Relaxed crystal structures

MnSbS2Cl (Pnma), relaxed in r2SCAN+rVV10:
{"group": "Pnma", "cell": {"a": 7.457, "b": 3.736, "c": 16.416}, "sites": [["Mn", "4c", 0.0001, -0.25, 0.247], ["Sb", "4c", 0.7841, 0.25, 0.4176], ["S", "4c", 0.249, 0.25, 0.2342], ["S", "4c", 1.0152, 0.75, 0.4], ["Cl", "4c", -0.024, 0.75, 0.1005]]}

Cu2MnGeS4 (Pmn21), relaxed in r2SCAN+rVV10:
{"group": "Pmn2_1", "cell": {"a": 7.537, "b": 6.433, "c": 6.197}, "sites": [["Cu", "4b", 0.2505, 0.3264, 0.003], ["Mn", "2a", 0, 0.8397, 0.9964], ["Ge", "2a", 0, 0.1732, 0.4958], ["S", "2a", 0, 0.8422, 0.3841], ["S", "2a", 0, 0.1868, 0.8579], ["S", "4b", 0.239, 0.3407, 0.3688]]}

Na2Mn2OS2 (I4/mmm), relaxed in r2SCAN+rVV10:
{"group": "I4/mmm", "cell": {"a": 4.078, "c": 14.12}, "sites": [["Na", "4e", 0, 0, 0.1757], ["Mn", "4c", 0, 0.5, 0], ["S", "4e", 0, 0, 0.3739], ["O", "2a", 0, 0, 0]]}

Li2Mn2OS2 (I4/mmm), relaxed in r2SCAN+rVV10:
{"group": "I4/mmm", "cell": {"a": 4.057, "c": 12.708}, "sites": [["Li", "4e", 0, 0, 0.1732], ["Mn", "4c", 0, 0.5, 0], ["S", "4e", 0, 0, 0.363], ["O", "2a", 0, 0, 0]]}

KMn2AsS (I4mm), relaxed in r2SCAN+rVV10:
{"group": "I4mm", "cell": {"a": 4.057, "c": 13.515}, "sites": [["K", "2a", 0, 0, 0], ["Mn", "4b", 0, 0.5, 0.2506], ["As", "2a", 0, 0, 0.6424], ["S", "2a", 0, 0, 0.3511]]}

KMn2PS (I4mm), relaxed in r2SCAN+rVV10:
{"group": "I4mm", "cell": {"a": 3.997, "c": 13.315}, "sites": [["K", "2a", 0, 0, 0], ["Mn", "4b", 0, 0.5, 0.2451], ["P", "2a", 0, 0, 0.6448], ["S", "2a", 0, 0, 0.349]]}

KMn2PS (Cmcm), relaxed in r2SCAN+rVV10:
{"group": "Cmcm", "cell": {"a": 5.662, "b": 13.323, "c": 5.647}, "sites": [["K", "4c", 0, 0.7498, 0.25], ["Mn", "8e", 0.2436, 0, 0], ["P", "4c", 0, 0.1039, 0.25], ["S", "4c", 0, 0.4006, 0.25]]}
